Relaxed structures: Fd-3m Si(111) on P-3m1 MgAl2C2(0001)

3 cells of Si(111) on 4 of MgAl2C2(0001), with [11-2] along [11-20]; the film is strained by +1.2% and +1.2% in the plane and −0.5% along its normal. The learned potential PET-MAD placed the film on the substrate, for up to three pairs of terminations. DFT then relaxed up to 6 Å on each side of the interface, with the rest of the substrate held and the rest of the film rigid, and the same atoms of each slab alone.

The interface (Al32C32H3Mg16Si48), relaxed in r2SCAN+rVV10:
131
Lattice="6.7324 0 0 -3.3662 5.8304 0 0 0 61.44" pbc="T T F"
Al 1.682 0.975 6.77
Al 5.049 0.975 6.77
Al -0.001 3.891 6.77
Al 3.366 3.891 6.77
C 0 1.946 7.202
C 3.366 1.946 7.202
C -1.683 4.861 7.202
C 1.683 4.861 7.202
Mg 0.001 0.004 8.787
Mg 3.367 0.004 8.787
Mg -1.682 2.919 8.787
Mg 1.684 2.919 8.787
C 1.684 0.973 10.343
C 5.05 0.973 10.343
C 0.001 3.888 10.343
C 3.367 3.888 10.343
Al -0.001 1.945 10.804
Al 3.366 1.945 10.804
Al -1.684 4.86 10.804
Al 1.683 4.86 10.804
Al 1.683 0.972 12.536
Al 5.049 0.972 12.536
Al 0 3.887 12.536
Al 3.366 3.887 12.536
C 0 1.944 13.001
C 3.366 1.944 13.001
C -1.683 4.859 13.001
C 1.683 4.859 13.001
Mg 0 0 14.554
Mg 3.366 0 14.554
Mg -1.683 2.915 14.554
Mg 1.683 2.915 14.554
C 1.683 0.972 16.108
C 5.049 0.972 16.108
C 0 3.887 16.108
C 3.366 3.887 16.108
Al 0 1.944 16.572
Al 3.366 1.944 16.572
Al -1.683 4.859 16.572
Al 1.683 4.859 16.572
Al 1.683 0.972 18.296
Al 5.049 0.972 18.296
Al 0 3.887 18.296
Al 3.366 3.887 18.296
C 0 1.944 18.761
C 3.366 1.944 18.761
C -1.683 4.859 18.761
C 1.683 4.859 18.761
Mg 0 0 20.314
Mg 3.366 0 20.314
Mg -1.683 2.915 20.314
Mg 1.683 2.915 20.314
C 1.683 0.972 21.868
C 5.049 0.972 21.868
C 0 3.887 21.868
C 3.366 3.887 21.868
Al 0 1.944 22.332
Al 3.366 1.944 22.332
Al -1.683 4.859 22.332
Al 1.683 4.859 22.332
Al 1.683 0.982 24.065
Al 5.049 0.972 24.095
Al 0.009 3.883 24.065
Al 3.358 3.882 24.065
C -0.005 1.941 24.527
C 3.371 1.941 24.527
C -1.683 4.859 24.503
C 1.683 4.865 24.526
Mg 1.683 2.916 26.096
Mg -1.68 3.069 26.104
Mg -3.234 5.753 26.105
Mg -0.133 5.756 26.104
C 1.685 0.96 27.521
C -0.011 3.893 27.52
C 3.377 3.895 27.521
Al 3.24 2.023 28.249
Al 1.679 4.71 28.25
Al -1.683 4.86 28.24
Al 0.132 2.016 28.25
C 5.05 0.973 28.496
Si 5.048 0.976 30.415
Si 1.681 2.92 30.57
Si -1.685 4.863 30.699
Si 0.529 0.982 31.36
Si 3.935 2.89 31.359
Si 0.58 4.888 31.361
Si 0.547 0.991 33.719
Si 3.922 2.904 33.719
Si 0.578 4.871 33.719
Si 2.795 0.973 34.479
Si -0.562 2.933 34.479
Si 2.814 4.861 34.479
Si 2.805 0.979 36.837
Si -0.561 2.922 36.837
Si 2.805 4.866 36.837
Si 5.05 0.979 37.602
Si 1.683 2.922 37.602
Si -1.683 4.866 37.602
Si 5.049 0.979 39.957
Si 1.683 2.922 39.957
Si -1.683 4.866 39.957
Si 0.561 0.979 40.722
Si 3.928 2.922 40.722
Si 0.561 4.866 40.722
Si 0.561 0.979 43.078
Si 3.927 2.922 43.078
Si 0.561 4.866 43.078
Si 2.805 0.979 43.843
Si -0.561 2.922 43.843
Si 2.805 4.866 43.843
Si 2.805 0.979 46.198
Si -0.561 2.922 46.198
Si 2.805 4.866 46.198
Si 5.05 0.979 46.963
Si 1.683 2.922 46.963
Si -1.683 4.866 46.963
Si 5.054 0.982 49.314
Si 1.688 2.925 49.314
Si -1.678 4.869 49.314
Si 0.567 0.982 50.076
Si 3.933 2.926 50.076
Si 0.567 4.869 50.076
Si 0.568 0.988 52.428
Si 3.934 2.931 52.428
Si 0.568 4.875 52.428
Si 2.813 0.988 53.163
Si -0.554 2.931 53.163
Si 2.813 4.875 53.163
H 2.816 0.99 54.658
H -0.551 2.933 54.658
H 2.816 4.876 54.658

The strained slab of Fd-3m Si(111) alone (H3Si48), relaxed in r2SCAN+rVV10:
51
Lattice="6.7324 0 0 -3.3662 5.8304 0 0 0 38.4" pbc="T T F"
Si 5.045 0.984 7.256
Si 1.679 2.927 7.267
Si -1.687 4.871 7.258
Si 0.556 0.983 7.842
Si 3.925 2.928 7.842
Si 0.557 4.873 7.842
Si 0.564 0.981 10.223
Si 3.93 2.925 10.223
Si 0.564 4.868 10.223
Si 2.809 0.982 10.979
Si -0.557 2.925 10.979
Si 2.808 4.868 10.979
Si 2.811 0.982 13.343
Si -0.555 2.925 13.343
Si 2.811 4.869 13.343
Si 5.055 0.981 14.108
Si 1.689 2.925 14.108
Si -1.678 4.868 14.108
Si 5.055 0.982 16.463
Si 1.689 2.925 16.463
Si -1.678 4.869 16.463
Si 0.567 0.981 17.228
Si 3.933 2.925 17.228
Si 0.567 4.868 17.228
Si 0.567 0.982 19.584
Si 3.933 2.925 19.584
Si 0.566 4.869 19.584
Si 2.811 0.981 20.349
Si -0.555 2.925 20.349
Si 2.811 4.868 20.349
Si 2.811 0.982 22.704
Si -0.555 2.925 22.704
Si 2.811 4.869 22.704
Si 5.055 0.981 23.469
Si 1.689 2.925 23.469
Si -1.678 4.868 23.469
Si 5.06 0.985 25.82
Si 1.694 2.928 25.82
Si -1.673 4.871 25.82
Si 0.572 0.985 26.582
Si 3.938 2.928 26.582
Si 0.572 4.872 26.582
Si 0.573 0.99 28.934
Si 3.939 2.934 28.934
Si 0.573 4.877 28.934
Si 2.818 0.991 29.669
Si -0.548 2.934 29.669
Si 2.818 4.878 29.669
H 2.821 0.992 31.164
H -0.545 2.936 31.164
H 2.821 4.879 31.164
